Relaxed point defects in Zr3N4 (Pnma)

Each is one defect in a periodic cell, named by the atoms that it adds and removes. Nearby atoms may have rearranged, and its site needn't be the most stable one. Unless it was free, the lattice is the bulk crystal's, which may come from another functional.

One interstitial Al atom (AlN48Zr36, charge +3), loosely relaxed in r2SCAN:
85
Lattice="9.7969 0 0 0 9.8461 0 0 0 10.8171" pbc="T T T"
N 8.413 0.82 0.153
N 8.41 4.1 0.151
N 8.54 7.387 0.155
N 5.941 2.457 0.275
N 5.89 5.88 0.474
N 5.889 8.885 0.477
Zr 3.673 5.669 0.947
Zr 3.674 9.1 0.947
Zr 3.891 2.46 0.996
Zr 0.737 0.864 1.315
Zr 0.737 4.051 1.315
Zr 0.723 7.379 1.288
Zr 7.783 5.653 1.48
Zr 7.792 9.095 1.474
Zr 7.518 2.452 1.623
Al 5.636 7.386 1.894
N 2.615 0.818 2.29
N 2.615 4.102 2.29
N 2.55 7.38 2.328
N 9.757 2.459 2.417
N 9.769 5.733 2.392
N 9.773 9.031 2.396
N 4.905 2.462 2.924
N 4.815 5.907 2.942
N 7.276 7.385 2.916
N 4.809 8.866 2.944
N 7.485 0.804 3.059
N 7.484 4.116 3.057
Zr 2.647 2.458 3.823
Zr 2.657 5.769 3.806
Zr 2.652 8.995 3.804
Zr 5.561 0.779 3.989
Zr 5.557 4.143 3.988
Zr 8.738 2.463 4.396
Zr 8.766 5.711 4.351
Zr 8.76 9.063 4.352
Zr 5.621 7.384 4.46
N 1.004 2.462 5.074
N 1.003 5.736 5.072
N 1.001 9.03 5.075
N 3.517 0.823 5.169
N 3.521 4.103 5.168
N 3.507 7.385 5.245
N 6.311 2.465 5.587
N 6.278 5.714 5.638
N 8.74 7.385 5.581
N 6.281 9.058 5.633
N 8.778 0.814 5.7
N 8.778 4.115 5.699
Zr 1.041 0.82 6.388
Zr 1.04 4.103 6.39
Zr 1.043 7.384 6.356
Zr 4.232 2.46 6.73
Zr 4.209 5.717 6.805
Zr 4.208 9.049 6.803
Zr 7.132 0.848 6.975
Zr 7.13 4.085 6.967
Zr 7.383 7.388 7.135
N 2.331 2.462 7.689
N 2.287 5.752 7.704
N 2.288 9.02 7.705
N 4.944 0.833 7.871
N 4.939 4.092 7.874
N 4.878 7.386 7.909
N 9.641 7.387 8.188
N 0.08 0.839 8.355
N 0.084 4.089 8.358
N 7.207 2.466 8.495
N 7.206 5.741 8.545
N 7.205 9.033 8.543
Zr 2.289 0.847 9.161
Zr 2.292 4.089 9.162
Zr 2.35 7.391 9.174
Zr 9.116 2.467 9.431
Zr 9.18 5.74 9.403
Zr 9.179 9.038 9.402
Zr 5.972 0.781 9.831
Zr 5.976 4.131 9.828
Zr 5.906 7.38 9.764
N 3.924 0.828 10.475
N 3.926 4.088 10.477
N 3.863 7.382 10.538
N 1.427 2.459 10.608
N 1.474 5.739 10.586
N 1.473 9.024 10.584
